Relaxed structures: amorphous SiO2/HfO2 with an oxide layer of 75% Sc and 25% Hg

Each slab has the added oxide between SiO2 below and HfO2 above. Learned potentials melted, quenched and relaxed it. DFT then relaxed only its middle, for up to 12 steps.

A slab (Hf24Hg2O107Sc6Si24), relaxed in r2SCAN:
163
Lattice="10.5 0 0 0 10.5 0 0 0 29" pbc="T T F"
O 2.502 4.258 5.209
O 5.231 5.897 5.431
O 10.445 3.09 5.628
Si 3.899 4.96 5.859
O 7.493 2.953 6.053
O 7.966 6.501 6.088
Si 1.437 3.488 6.222
O 4.702 3.563 6.186
Si 9.06 3.06 6.568
Si 6.396 6.218 6.575
O 0.376 6.528 6.601
O 3.147 6.063 6.831
O 2.119 2.193 6.886
Si 6.14 3.351 6.935
Si 9.309 6.097 6.971
O 9.16 4.525 7.212
O 5.918 7.503 7.431
O 6.425 4.864 7.512
Si 1.668 5.991 7.522
O 9.197 1.808 7.601
O 1.319 4.409 7.582
O 5.834 2.175 8.005
O 5.696 10.062 8.17
O 3.481 0.656 8.251
Si 2.323 1.757 8.439
O 9.209 6.753 8.419
Si 6.169 8.598 8.591
Si 5.029 0.92 8.67
O 7.749 8.847 8.782
O 0.892 1.212 8.96
O 1.892 6.64 9.001
Si 9.854 1.72 9.084
O 2.941 2.891 9.428
Si 8.737 7.796 9.482
O 9.406 3.152 9.679
O 5.548 8.144 9.96
O 9.957 8.665 10.055
O 9.277 0.675 10.213
O 4.909 1.41 10.282
O 0.034 5.427 10.281
Si 1.467 6.117 10.508
O 8.022 6.968 10.641
Si 3.957 2.695 10.697
O 3.246 9.015 10.827
O 4.874 4.014 10.922
Si 9.894 4.081 10.886
Si 9.844 9.92 11.045
Si 4.611 8.195 11.23
O 2.261 4.962 11.359
O 4.201 6.64 11.48
O 1.306 7.384 11.491
O 0.415 3.13 11.699
O 0.846 10.032 11.704
Si 1.959 8.819 11.777
O 8.745 4.655 11.867
Si 4.946 5.273 11.943
O 2.994 2.569 12.022
Si 7.981 6.087 11.971
O 6.473 5.662 12.174
Si 1.817 3.695 12.329
O 8.839 9.631 12.313
O 5.298 8.871 12.518
O 8.615 7.031 13.127
O 2.441 8.927 13.31
O 4.441 4.841 13.429
Si 8.82 8.573 13.584
O 1.425 4.122 13.828
Hg 8.636 1.548 13.936
Sc 4.32 9.052 14.175
O 10.237 8.691 14.38
Sc 1.269 10.144 14.466
O 0.129 1.335 14.557
Si 4.746 5.745 14.749
O 6.181 6.509 14.732
O 3.74 7.041 14.729
O 7.686 9.053 14.652
O 3.275 0.252 14.799
Sc 0.622 3.098 15.398
O 5.197 1.646 15.817
O 2.455 2.537 15.754
Hg 6.874 2.793 15.838
Si 3.59 1.431 15.885
Hf 6.923 7.756 16.028
O 8.708 3.712 16.064
O 4.805 4.83 16.067
Sc 10.49 7.575 16.182
O 5.052 8.893 16.166
O 1.567 9.17 16.224
O 8.665 6.751 16.259
O 1.519 6.353 16.351
Sc 3.064 7.702 16.496
O 3.382 0.824 17.423
O 0.424 3.53 17.5
Hf 8.44 5.187 17.741
O 6.617 6.324 17.653
O 10.314 0.843 17.845
O 7.05 8.904 17.83
O 6.985 0.897 17.881
O 6.727 3.739 17.873
O 3.502 6.333 17.884
O 10.161 8.742 17.889
Hf 5.171 10.131 18.03
O 3.328 3.786 18.056
Hf 1.683 5.156 18.098
O 10.267 5.966 18.07
Hf 5.028 4.99 18.172
O 3.326 8.97 18.164
Hf 1.528 10.116 18.178
Hf 8.648 10.295 18.399
Hf 10.435 2.465 19.257
O 1.709 1.249 19.447
O 5.036 1.224 19.389
Hf 6.871 2.35 19.4
Hf 3.366 2.394 19.454
O 8.71 3.758 19.517
Hf 10.286 7.473 19.52
Hf 6.784 7.576 19.474
O 8.435 6.448 19.551
O 1.623 6.523 19.61
Sc 3.439 7.536 19.59
O 8.658 1.268 19.768
O 5.173 6.39 19.751
O 5.268 9.07 19.799
O 5.141 3.707 19.887
O 1.513 3.795 19.883
O 8.586 9.006 19.945
O 1.345 9.082 19.867
O 3.34 2.647 21.544
O 6.842 2.649 21.543
O 10.342 2.647 21.543
O 3.341 7.897 21.547
O 6.845 7.898 21.546
O 10.343 7.897 21.545
O 3.347 5.173 21.74
O 6.847 5.176 21.737
O 10.348 5.174 21.74
O 3.346 10.423 21.74
O 6.846 10.424 21.737
O 10.346 10.423 21.739
Hf 1.596 4.059 22.029
Hf 5.097 4.06 22.027
Hf 8.597 4.061 22.027
Hf 1.595 9.309 22.031
Hf 5.096 9.311 22.029
Hf 8.596 9.31 22.03
Hf 3.347 1.396 23.128
Hf 6.847 1.397 23.126
Hf 10.346 1.396 23.128
Hf 3.348 6.644 23.13
Hf 6.848 6.645 23.129
Hf 10.348 6.645 23.13
O 1.593 2.689 23.503
O 5.094 2.69 23.499
O 8.593 2.69 23.499
O 1.593 7.939 23.505
O 5.094 7.94 23.501
O 8.596 7.94 23.503
O 1.597 0.248 23.554
O 5.098 0.249 23.553
O 8.596 0.248 23.553
O 1.599 5.497 23.555
O 5.099 5.498 23.553
O 8.598 5.499 23.553

A slab (Hf24Hg2O107Sc6Si24), relaxed in r2SCAN:
163
Lattice="10.5 0 0 0 10.5 0 0 0 29" pbc="T T F"
O 4.016 4.548 5.455
O 9.2 5.596 5.527
O 5.059 8.904 5.536
O 1.372 5.433 5.574
O 3.246 7.139 5.635
O 6.581 5.103 5.661
O 7.426 7.683 5.7
O 5.934 2.507 5.819
O 7.062 10.428 5.773
O 8.515 2.015 5.922
O 2.529 9.743 5.913
Si 2.9 5.617 6.042
O 0.161 3.307 6.095
Si 5.436 4.038 6.127
Si 7.759 6.128 6.109
O 0.315 0.647 6.225
Si 0.003 4.905 6.248
Si 3.629 8.592 6.207
Si 6.535 8.962 6.202
Si 7.073 1.446 6.353
Si 9.963 1.967 6.625
Si 1.467 10.311 6.998
O 5.168 4.098 7.742
O 2.956 5.472 7.668
O 7.894 6.068 7.72
O 0.84 8.974 7.716
O 10.377 5.223 7.847
O 3.792 8.636 7.842
O 6.391 8.9 7.841
O 7.075 1.338 7.971
O 2.117 0.875 8.072
O 9.82 1.981 8.245
O 5.305 6.587 8.201
Si 4.356 5.309 8.466
O 4.625 1.343 8.55
Si 5.158 8.145 8.584
Si 9.157 5.873 8.7
Si 10.394 8.778 9.028
O 9.306 9.986 8.958
O 9.692 7.357 9.119
Si 3.156 1.386 9.238
Si 6.107 1.486 9.265
Si 9.426 1.016 9.473
O 2.602 2.83 9.799
O 4.009 5.013 9.988
O 5.97 2.879 10.143
O 8.791 5.171 10.1
O 1.378 5.272 10.174
O 5.096 8.208 10.165
O 6.009 0.242 10.331
O 8.215 1.622 10.298
Si 2.601 4.324 10.441
O 0.633 8.914 10.493
O 3.382 0.499 10.618
O 0.07 0.934 10.765
Sc 10.322 5.522 11.321
Si 4.801 0.321 11.427
Si 0.192 9.992 11.628
Si 5.986 2.997 11.757
Si 5.113 7.949 11.757
O 10.444 3.631 12.01
Sc 9.075 2.151 12.051
O 2.78 4.413 12.133
O 3.987 6.816 12.106
O 5.383 4.476 12.206
O 5.222 1.662 12.318
O 6.485 7.335 12.333
O 4.792 9.461 12.331
O 9.187 9.928 12.254
O 7.468 3.284 12.36
Sc 7.475 5.553 12.503
Si 4.058 5.301 12.697
O 9.206 6.342 12.719
O 1.264 9.991 12.825
O 2.66 2.09 13.34
Hf 1.066 3.214 13.617
Hg 8.393 8.589 13.613
O 9.91 1.941 13.91
O 2.066 7.797 14.109
O 4.126 5.436 14.315
Si 1.784 9.362 14.25
O 7.136 5.341 14.47
O 1.24 4.89 14.553
O 3.011 10.354 14.73
Si 2.969 1.486 14.804
Hf 2.48 6.279 15.326
O 7.376 8.104 15.359
O 0.603 9.525 15.371
O 1.508 1.994 15.525
O 4.187 2.205 15.547
Sc 10.237 0.868 15.56
Sc 5.859 6.513 15.589
Hg 8.65 4.969 15.695
O 4.179 7.527 15.966
O 9.839 2.067 17.046
O 5.545 4.997 16.951
O 1.733 7.047 17.028
O 2.569 4.707 17.069
O 9.39 10.058 17.102
Hf 4.229 3.379 17.163
O 9.992 4.771 17.157
O 5.953 10.019 17.213
Hf 7.685 8.834 17.254
O 2.449 9.605 17.512
O 9.2 7.489 17.643
Hf 4.288 8.79 17.567
Hf 0.913 3.192 17.667
O 6.305 7.418 17.675
Hf 0.565 8.639 17.662
O 2.693 2.233 17.883
O 5.309 2.364 18.35
Hf 2.375 6.042 18.741
Hf 9.425 0.879 18.82
Hf 5.78 5.822 18.807
Hf 9.591 5.9 18.824
O 4.025 7.241 18.834
Sc 2.34 0.603 18.939
Hf 6.144 0.744 18.902
O 7.791 1.858 19.033
O 0.617 1.956 19.206
O 0.789 4.62 19.24
O 7.694 5.189 19.182
O 0.71 7.208 19.227
O 7.754 9.736 19.215
O 4.112 4.685 19.254
O 0.559 9.889 19.255
O 4.282 10.099 19.293
O 2.449 5.826 20.947
O 5.951 5.827 20.946
O 9.449 5.826 20.945
O 2.448 0.579 20.958
O 5.951 0.577 20.956
O 9.447 0.578 20.961
O 2.449 3.298 21.145
O 5.947 3.299 21.146
O 9.448 3.299 21.147
O 5.948 8.551 21.149
O 2.449 8.552 21.15
O 9.449 8.551 21.151
Hf 0.699 4.413 21.427
Hf 4.198 4.412 21.43
Hf 7.697 4.413 21.428
Hf 0.699 9.666 21.443
Hf 4.199 9.664 21.44
Hf 7.699 9.665 21.441
Hf 2.448 1.829 22.54
Hf 5.948 1.827 22.539
Hf 9.447 1.831 22.541
Hf 2.448 7.074 22.532
Hf 5.948 7.074 22.532
Hf 9.448 7.073 22.532
O 0.7 0.532 22.917
O 4.203 0.53 22.914
O 7.696 0.532 22.917
O 0.698 5.778 22.902
O 4.2 5.778 22.903
O 7.701 5.779 22.902
O 0.699 2.974 22.957
O 4.197 2.972 22.96
O 7.696 2.974 22.958
O 0.699 8.218 22.961
O 4.197 8.218 22.962
O 7.696 8.219 22.961

A slab (Hf24Hg2O107Sc6Si24), relaxed in r2SCAN:
163
Lattice="10.5 0 0 0 10.5 0 0 0 29" pbc="T T F"
O 6.726 3.791 5.412
O 4.233 2.712 5.482
O 1.91 1.123 5.872
O 9.252 4.657 5.909
Si 5.255 3.833 6.098
O 4.84 5.424 6.076
O 0.233 6.815 6.226
O 0.331 9.541 6.247
Si 3.357 1.663 6.399
Si 7.985 3.82 6.44
O 4.16 0.255 6.626
O 8.543 8.26 6.701
O 8.288 2.269 6.759
Si 10.364 5.351 6.864
Si 10.164 8.204 6.861
Si 1.011 0.326 6.973
O 1.026 4.237 7.007
O 6.202 9.382 7.1
O 4.175 7.852 7.232
Si 4.406 6.244 7.442
Si 4.647 9.438 7.479
O 10.489 1.35 7.679
O 2.946 2.609 7.68
O 5.408 3.419 7.694
O 7.623 4.59 7.831
O 3.037 5.492 7.833
Si 7.622 9.087 7.754
Si 8.918 1.454 7.997
Si 2.288 4.052 8.008
O 8.337 10.475 8.091
O 1.908 10.267 8.198
O 9.9 5.67 8.396
O 10.433 8.205 8.475
Si 6.268 4.406 8.684
O 5.475 5.844 8.651
O 4.267 9.809 9.021
O 7.386 8.302 9.139
O 8.599 2.178 9.395
Si 10.288 6.881 9.402
Si 2.81 10.221 9.514
O 1.904 4.005 9.588
O 6.548 3.692 10.096
O 1.214 6.543 10.059
O 2.987 1.132 10.247
O 9.204 7.195 10.57
Si 7.672 2.639 10.662
Si 1.535 5.097 10.723
Si 7.764 7.94 10.654
O 2.421 9.131 10.666
O 6.964 1.34 11.36
O 6.714 6.92 11.367
O 0.208 4.654 11.494
O 7.699 9.285 11.549
O 2.758 5.354 11.735
Si 2.786 1.438 11.807
O 8.484 3.391 11.836
O 4.803 8.599 11.943
O 1.229 1.57 12.058
O 3.787 2.675 12.145
Si 3.233 8.962 12.054
Si 7.512 0.171 12.38
Si 9.599 4.306 12.614
Si 5.741 7.415 12.571
O 3.197 10.496 12.741
O 8.998 0.57 12.833
O 2.57 7.761 12.931
Si 3.124 6.187 13.058
O 4.75 6.237 13.109
O 8.955 5.602 13.294
Hf 0.06 1.312 13.623
O 10.337 3.34 13.717
O 6.634 0.057 13.758
O 6.628 7.881 13.846
Hg 4.445 2.251 14.068
O 2.472 5.545 14.377
O 0.809 10.054 14.405
Sc 8.192 6.81 14.663
O 2.073 1.779 14.759
Sc 2.837 10.369 15.022
O 9.936 7.911 15.224
O 4.355 8.957 15.318
Hg 6.422 3.739 15.44
Sc 1.157 6.437 15.541
Hf 6.239 9.503 15.463
O 9.917 1.611 15.643
Si 0.435 9.11 15.636
O 4.741 1.177 15.688
Sc 0.857 3.121 15.699
O 10.478 4.925 15.861
O 7.736 5.289 15.894
O 1.872 8.399 15.895
O 7.344 7.973 16.259
O 10.444 9.81 17.062
O 7.742 10.363 17.108
O 2.589 10.48 17.12
O 7.886 3.034 17.285
O 2.567 3.202 17.27
O 2.203 6.229 17.251
Sc 3.66 8.393 17.297
O 5.112 3.316 17.423
O 4.841 6.609 17.432
O 5.161 10.047 17.445
Hf 9.063 1.389 17.506
Hf 9.151 4.79 17.459
Sc 8.848 8.462 17.549
O 10.409 3.112 17.579
O 9.926 6.723 17.606
Hf 3.876 1.478 17.676
Hf 3.7 4.929 17.864
O 7.497 5.117 18.757
O 2.279 8.373 18.814
Hf 6.546 3.214 18.921
Hf 0.991 6.707 18.936
Hf 1.228 10.117 18.87
Hf 6.481 10.167 18.941
Hf 1.282 3.153 19.025
Hf 6.197 6.77 18.954
O 7.511 8.356 18.997
O 10.285 1.181 19.212
O 2.374 1.405 19.17
O 7.576 1.426 19.15
O 5.063 1.459 19.323
O 2.356 4.878 19.335
O 5.038 4.921 19.434
O 10.287 4.877 19.358
O 5.013 8.412 19.425
O 10.328 8.503 19.4
O 0.937 3.163 21.041
O 6.187 3.165 21.04
O 0.935 6.653 21.042
O 6.186 6.655 21.042
O 0.933 10.154 21.038
O 6.183 10.159 21.036
O 3.66 3.155 21.241
O 8.908 3.157 21.234
O 3.657 6.653 21.241
O 8.907 6.656 21.238
O 3.655 10.151 21.234
O 8.906 10.157 21.229
Hf 4.769 1.403 21.522
Hf 10.021 1.407 21.52
Hf 4.774 4.905 21.528
Hf 10.024 4.906 21.524
Hf 4.769 8.403 21.524
Hf 10.02 8.406 21.521
Hf 2.185 3.153 22.628
Hf 7.435 3.155 22.624
Hf 2.183 6.651 22.629
Hf 7.435 6.656 22.627
Hf 2.182 10.149 22.625
Hf 7.434 10.155 22.62
O 0.887 1.407 22.994
O 3.327 1.398 23.047
O 6.138 1.409 22.994
O 8.579 1.403 23.045
O 0.89 4.906 23.002
O 6.141 4.908 23.003
O 8.583 4.904 23.048
O 0.886 8.403 22.997
O 6.139 8.41 22.995
O 8.579 8.409 23.046
O 3.333 4.901 23.054
O 3.328 8.403 23.052

A slab (Hf24Hg2O107Sc6Si24), relaxed in r2SCAN:
163
Lattice="10.5 0 0 0 10.5 0 0 0 29" pbc="T T F"
O 2.177 1.953 5.048
O 4.917 3.121 5.31
O 10.025 1.533 5.466
O 7.594 2.522 5.562
O 1.139 9.95 5.568
O 7.888 10.375 5.695
Si 1.027 1.058 5.826
Si 3.613 2.255 5.821
O 4.228 0.771 5.995
Si 8.544 1.323 6.111
Si 6.32 3.353 6.147
O 7.317 7.693 6.092
O 6.665 4.953 6.155
O 0.892 7.412 6.307
O 9.104 5.886 6.428
O 3.289 8.769 6.446
O 0.946 4.78 6.649
Si 1.653 8.799 6.615
Si 7.544 6.204 6.735
Si 7.343 9.203 6.695
Si 0.102 6.146 6.957
Si 4.272 9.977 6.965
O 3.107 3.1 7.121
O 5.803 9.532 7.087
O 1.308 1.248 7.432
O 6.145 2.661 7.626
Si 2.081 4.221 7.656
O 8.712 1.345 7.755
O 3.034 5.487 8.012
O 8.376 9.32 7.975
O 1.35 9.315 8.157
O 3.615 0.023 8.35
O 7.179 6.339 8.314
Si 2.012 0.276 8.543
O 10.498 6.438 8.536
Si 8.544 0.18 8.879
O 1.236 4.118 9.063
Si 6.457 2.429 9.222
O 7.263 1.02 9.563
O 6.958 3.961 9.608
Si 3.553 5.58 9.584
Si 6.661 5.569 9.629
Si 0.847 5.618 9.692
O 5.085 6.062 9.704
O 9.649 10.437 9.961
O 1.614 0.62 10.098
O 5.142 2.22 10.15
O 2.25 6.402 10.155
O 3.561 4.222 10.481
O 7.477 6.179 10.851
Si 0.254 0.455 10.996
O 0.036 5.357 11.027
Si 4.474 3.156 11.28
O 10.368 1.714 11.887
O 6.505 8.437 11.858
O 0.267 9.608 12.02
Si 7.412 7.104 12.153
O 3.522 2.262 12.273
O 5.517 3.81 12.352
O 8.935 7.625 12.475
O 7.93 2.238 12.576
Si 0.375 4.912 12.558
O 1.37 3.606 12.722
O 5.606 0.318 12.85
O 8.243 10.112 12.836
Si 9.43 2.553 12.983
O 9.5 4.2 13.011
Si 9.438 9.059 13.034
Si 6.655 9.613 12.989
Hg 1.821 8.652 13.107
Si 2.711 3.072 13.438
O 1.006 6.142 13.36
O 6.752 6.289 13.358
Sc 6.34 2.082 13.538
O 3.438 4.485 13.853
Hf 5.42 5.108 14.118
O 6.607 8.907 14.431
O 9.851 2.129 14.505
O 3.055 7.947 14.461
O 10.173 8.997 14.455
O 2.763 2.127 14.785
Sc 2.368 5.992 14.833
Hg 4.168 0.449 14.947
O 6.343 3.68 15.002
O 6.389 1.164 15.373
O 4.457 5.963 15.675
O 1.186 4.12 16.074
O 8.034 7.231 16.153
Hf 10.094 2.758 16.334
O 1.251 6.957 16.26
O 4.581 9.305 16.257
Sc 9.751 8.427 16.364
Hf 6.642 8.837 16.382
Sc 2.752 8.616 16.546
Hf 6.393 2.6 16.811
O 8.333 9.8 16.91
O 1.007 1.601 17.105
O 4.507 1.87 17.15
O 8.315 2.042 17.137
Sc 2.685 2.801 17.066
O 9.566 4.514 17.427
O 6.393 4.583 17.546
Hf 0.923 5.559 17.662
Hf 7.973 5.889 17.676
Sc 4.582 5.75 17.779
O 6.209 7.305 17.831
O 0.282 9.374 17.849
O 2.861 4.615 17.907
O 9.812 6.977 17.935
O 3.2 7.31 17.888
O 2.915 9.917 18.25
O 6.253 9.922 18.304
Hf 8.078 0.543 18.663
Hf 4.583 0.545 18.841
Hf 1.162 0.446 18.897
O 6.408 1.875 18.932
O 2.789 1.874 19.053
O 9.857 1.437 19.228
O 1.115 6.336 19.646
Hf 10.102 8.042 19.602
O 8.31 9.047 19.635
O 7.935 6.317 19.668
Hf 3.007 8.071 19.697
Hf 6.415 8.102 19.658
O 4.642 6.411 19.779
O 4.66 9.12 20.007
O 1.232 9.083 20.119
O 8.152 3.623 20.592
O 1.081 3.66 20.556
O 4.632 3.654 20.585
O 4.627 1.142 20.807
O 7.981 1.06 20.833
O 1.188 1.151 20.892
Hf 9.87 2.594 21.027
Hf 2.857 2.688 21.029
Hf 6.391 2.657 21.015
O 2.855 7.08 21.447
O 6.357 7.079 21.442
O 9.87 7.076 21.446
Hf 1.127 5.543 21.646
Hf 4.627 5.546 21.644
Hf 8.132 5.543 21.644
O 2.876 4.557 22.143
O 6.377 4.56 22.141
O 9.86 9.646 22.127
O 2.86 9.65 22.124
O 6.366 9.652 22.112
O 9.876 4.553 22.151
Hf 1.106 0.249 22.671
Hf 4.607 0.252 22.661
Hf 8.108 0.251 22.673
O 2.866 1.587 22.826
O 6.364 1.587 22.828
O 9.867 1.583 22.844
Hf 6.364 7.987 23.247
Hf 2.863 7.982 23.253
Hf 9.866 7.979 23.254
O 1.117 6.728 23.391
O 4.617 6.732 23.385
O 8.117 6.734 23.382
O 1.112 9.169 23.973
O 4.619 9.174 23.964
O 8.106 9.172 23.973

A slab (Hf24Hg2O107Sc6Si24), relaxed in r2SCAN:
163
Lattice="10.5 0 0 0 10.5 0 0 0 29" pbc="T T F"
O 4.544 0.043 5.445
O 7.251 0.693 5.362
O 0.292 7.362 5.393
O 1.915 9.595 5.517
O 9.718 9.804 5.478
O 3.735 7.748 5.587
O 5.562 2.706 5.835
O 0.119 4.393 5.81
Si 5.759 1.071 5.999
Si 0.486 8.895 5.962
Si 3.477 9.357 5.968
Si 8.717 0.44 6.094
O 9.642 1.796 6.092
O 4.323 5.068 6.092
Si 0.344 5.976 6.289
Si 3.5 6.407 6.549
Si 5.507 4.121 6.707
Si 10.071 3.192 6.804
O 6.832 5.11 6.839
O 1.92 6.02 6.767
O 9.479 6.137 7.219
O 5.866 0.78 7.595
O 8.721 3.647 7.569
O 0.529 8.757 7.596
O 3.595 9.379 7.596
O 8.28 10.356 7.565
Si 8.234 5.179 7.706
O 0.654 3.058 8.021
O 4.152 6.838 7.976
O 6.113 8.684 7.981
O 5.189 3.599 8.215
Si 6.819 10.139 8.248
Si 4.563 8.34 8.4
O 0.574 0.648 8.592
Si 0.458 9.596 8.968
Si 0.158 2.062 9.245
O 7.956 5.539 9.235
O 9.102 1.724 9.639
Si 4.762 3.345 9.736
O 9.518 9.549 9.762
O 7.035 10.482 9.779
O 4.602 8.342 9.998
O 1.524 9.063 10.078
O 3.233 3.182 10.202
Si 8.568 0.283 10.279
O 0.794 2.654 10.61
O 5.923 5.998 10.747
O 5.897 2.971 10.801
Si 7.566 5.744 10.784
Si 5.027 7.327 11.203
O 8.183 7.113 11.385
O 8.159 4.478 11.63
Si 1.562 9.553 11.648
O 0.526 0.329 11.764
O 8.358 0.423 11.826
Hg 2.652 4.694 11.865
O 3.679 6.89 11.928
O 3.031 10.221 11.917
Si 0.668 1.909 12.065
O 5.956 8.182 12.243
Si 5.655 2.693 12.441
O 9.876 2.64 12.71
O 4.772 1.376 12.795
Si 7.411 7.612 12.759
O 1.238 8.483 12.81
O 2.108 2.085 12.854
Si 8.509 3.544 12.934
O 7.178 2.509 13.011
O 4.864 3.968 12.993
Si 3.239 0.832 13.113
O 8.261 8.73 13.546
O 7.221 6.296 13.62
Sc 7.987 0.322 13.65
O 2.424 5.572 13.812
Sc 3.164 7.578 13.844
O 8.761 4.216 14.343
O 9.755 0.125 14.435
Sc 10.224 8.559 14.406
O 2.914 0.131 14.491
Hf 4.332 4.449 14.892
O 4.604 6.42 14.873
O 9.907 6.59 15.285
Hf 7.86 5.73 15.432
O 1.807 7.891 15.41
O 4.416 8.726 15.424
O 7.498 1.31 15.512
O 4.57 2.573 15.609
Sc 1.333 5.821 15.652
O 6.291 4.408 15.765
O 6.814 7.408 16.024
O 2.651 4.246 16.07
Si 5.22 7.425 16.058
O 9.679 8.949 16.315
Hf 9.15 0.401 16.409
Hf 2.768 9.636 16.365
Hf 6.31 2.5 16.738
O 2.251 0.991 17.004
Hf 3.261 2.702 17.329
O 8.561 5.837 17.44
O 4.657 6.783 17.441
O 10.171 1.57 17.524
Hf 9.936 7.345 17.536
O 0.987 6.005 17.61
O 4.98 1.41 17.807
O 7.878 0.25 17.918
O 1.166 9.334 18.026
O 3.804 9.353 17.977
O 7.452 3.325 18.184
O 4.624 3.985 18.187
O 1.839 2.943 18.731
Hf 1.175 0.843 18.85
O 9.098 8.255 18.99
Sc 8.559 1.912 19.145
Hf 4.762 5.679 19.056
Hg 2.193 7.982 19.212
Hf 8.328 4.969 19.287
Hf 4.807 10.46 19.29
Sc 0.966 4.646 19.43
O 6.035 8.825 19.401
O 9.727 3.521 19.493
Hf 7.789 9.539 19.559
O 6.572 5.867 19.83
O 9.987 6.025 19.833
O 2.879 6.069 19.825
O 9.931 0.642 19.913
O 2.968 0.714 19.855
O 6.652 0.892 19.951
O 1.224 4.771 21.519
O 4.724 4.769 21.517
O 8.221 4.772 21.52
O 1.226 10.022 21.516
O 4.723 10.018 21.517
O 8.221 10.021 21.515
O 1.224 2.048 21.712
O 4.723 2.045 21.712
O 8.223 2.048 21.711
O 1.223 7.297 21.71
O 4.723 7.294 21.712
O 8.223 7.296 21.711
Hf 2.973 0.931 22.003
Hf 6.473 0.931 22.002
Hf 9.973 0.934 21.998
Hf 2.972 6.18 22
Hf 6.472 6.18 22.003
Hf 9.972 6.182 22.003
Hf 1.225 3.517 23.103
Hf 4.724 3.516 23.1
Hf 8.223 3.516 23.102
Hf 1.224 8.767 23.099
Hf 4.723 8.764 23.101
Hf 8.223 8.767 23.098
O 2.973 2.367 23.529
O 6.474 2.367 23.528
O 9.973 2.369 23.527
O 2.974 4.808 23.473
O 6.471 4.807 23.475
O 9.973 4.81 23.475
O 2.972 7.616 23.525
O 6.473 7.617 23.527
O 9.973 7.62 23.526
O 2.972 10.057 23.474
O 6.474 10.058 23.474
O 9.972 10.06 23.468

A slab (Hf24Hg2O107Sc6Si24), relaxed in r2SCAN:
163
Lattice="10.5 0 0 0 10.5 0 0 0 29" pbc="T T F"
O 6.674 5.241 5.339
O 9.338 4.465 5.48
O 5.724 2.921 5.584
O 8.583 6.984 5.569
O 5.652 0.36 5.713
O 3.814 4.537 5.794
O 0.122 8.522 5.811
O 7.84 9.416 5.807
O 0.932 2.723 5.856
Si 5.435 4.437 6.038
Si 8.158 5.497 5.969
O 5.369 8.294 5.959
O 1.144 0.239 6.054
O 3.397 1.702 6.147
O 3.029 6.829 6.175
Si 9.041 8.372 6.225
Si 5.002 1.686 6.329
Si 0.051 3.935 6.434
Si 6.322 9.556 6.373
Si 1.845 1.586 6.556
O 1.177 5.092 6.656
O 2.973 9.179 6.701
Si 1.333 9.261 6.658
Si 2.759 5.348 6.757
Si 4.019 7.942 6.791
O 5.596 4.886 7.6
O 8.157 5.403 7.597
O 9.838 3.473 7.828
O 8.956 8.503 7.847
O 5.412 1.902 7.875
O 6.14 9.698 7.991
O 1.737 1.59 8.176
O 4.577 7.365 8.228
O 0.969 8.95 8.214
O 3.217 5.222 8.34
Si 8.679 4.283 8.647
Si 4.744 5.787 8.653
O 9.903 0.354 8.909
Si 9.995 9.21 8.859
O 7.448 3.324 9.105
Si 6.219 2.317 9.221
O 3.891 0.271 9.353
Si 5.454 10.18 9.39
Si 2.542 1.2 9.566
O 6.462 0.867 9.914
O 9.291 4.926 9.964
O 5.271 3.168 10.17
O 4.939 5.795 10.226
O 5.517 8.938 10.417
Si 10.372 0.224 10.526
O 1.479 0.439 10.524
O 2.862 2.534 10.499
O 10.021 9.082 10.483
Si 4.215 2.926 11.336
Si 9.363 5.575 11.429
O 8.431 6.902 11.454
Si 4.333 5.882 11.735
O 0.39 6.05 11.655
O 9.714 1.001 11.775
Si 5.578 8.623 12.003
O 2.833 6.342 12.123
O 4.316 4.305 12.217
O 4.647 1.691 12.273
O 5.28 7.055 12.348
O 7.107 8.991 12.513
Hg 0.417 2.587 12.561
O 9.013 4.535 12.624
O 4.479 9.541 12.713
Si 1.455 5.835 12.835
Si 8.234 7.812 12.791
Si 4.173 0.504 13.327
O 1.56 4.213 13.27
O 9.566 8.584 13.31
O 2.626 0.695 13.639
O 7.615 6.872 13.922
Sc 9.078 10.374 13.973
O 1.113 6.443 14.302
Sc 8.3 5.176 14.385
O 10.315 1.255 14.497
O 5.23 0.628 14.586
Hg 5.816 2.496 14.773
O 6.476 4.372 14.762
Sc 1.591 0.877 15.305
Sc 2.039 4.529 15.354
O 2.698 2.681 15.717
Sc 0.054 7.73 15.688
O 9.03 9.453 15.727
O 3.506 5.721 15.791
O 9.293 6.016 15.881
O 1.758 9.416 15.89
Sc 5.468 5.401 16.17
O 6.474 6.834 17.111
O 1.318 7.288 17.302
O 7.016 4.193 17.443
O 1.748 4.375 17.435
O 4.212 0.697 17.535
O 1.748 0.938 17.465
O 7.08 0.914 17.46
O 9.609 0.962 17.624
O 4.399 4.294 17.628
O 4.007 7.817 17.649
Hf 2.878 9.55 17.56
Hf 8.45 9.781 17.646
O 9.506 4.153 17.717
O 9.285 7.826 17.705
Hf 3.033 2.53 17.799
Hf 8.319 5.929 17.787
Hf 2.933 6.061 17.912
Hf 8.25 2.53 18.066
O 6.801 9.291 18.773
Hf 5.615 0.656 19.008
Hf 5.609 7.668 18.998
Hf 0.476 0.807 19.11
Hf 0.453 4.29 19.124
Hf 0.319 7.723 19.093
O 1.555 9.431 19.057
Hf 5.752 4.251 19.171
O 1.62 2.589 19.302
O 6.883 5.988 19.399
O 4.34 2.459 19.473
O 6.854 2.502 19.461
O 1.588 6.024 19.454
O 4.299 5.988 19.518
O 9.561 6.003 19.509
O 9.567 9.618 19.488
O 9.596 2.487 19.622
O 4.385 9.517 19.553
O 5.471 0.744 21.21
O 0.223 0.752 21.214
O 5.465 4.247 21.205
O 0.217 4.261 21.211
O 5.473 7.742 21.213
O 0.225 7.766 21.222
O 2.942 0.75 21.407
O 8.192 0.751 21.41
O 2.936 4.25 21.398
O 8.189 4.256 21.405
O 2.943 7.753 21.41
O 8.195 7.755 21.417
Hf 4.053 2.501 21.687
Hf 9.302 2.505 21.691
Hf 4.056 5.999 21.688
Hf 9.307 6.005 21.701
Hf 4.058 9.501 21.693
Hf 9.311 9.505 21.705
Hf 6.718 0.748 22.798
Hf 1.469 0.754 22.799
Hf 6.714 4.249 22.793
Hf 1.468 4.254 22.794
Hf 6.719 7.748 22.801
Hf 1.474 7.755 22.805
O 0.168 2.513 23.165
O 2.612 2.504 23.216
O 5.417 2.5 23.163
O 7.859 2.502 23.216
O 0.176 6.009 23.174
O 2.618 6 23.216
O 5.421 5.993 23.166
O 7.864 5.998 23.226
O 0.174 9.513 23.185
O 2.617 9.505 23.222
O 5.422 9.497 23.171
O 7.864 9.502 23.227
